Relaxed crystal structures

Sc3BeC (Pm-3m), relaxed in r2SCAN:
{"group": "Pm-3m", "cell": {"a": 4.461}, "sites": [["Sc", "3c", 0, 0.5, 0.5], ["Be", "1a", 0, 0, 0], ["C", "1b", 0.5, 0.5, 0.5]]}

Ti3BeC (Pm-3m), relaxed in r2SCAN:
{"group": "Pm-3m", "cell": {"a": 4.104}, "sites": [["Ti", "3c", 0, 0.5, 0.5], ["Be", "1a", 0, 0, 0], ["C", "1b", 0.5, 0.5, 0.5]]}
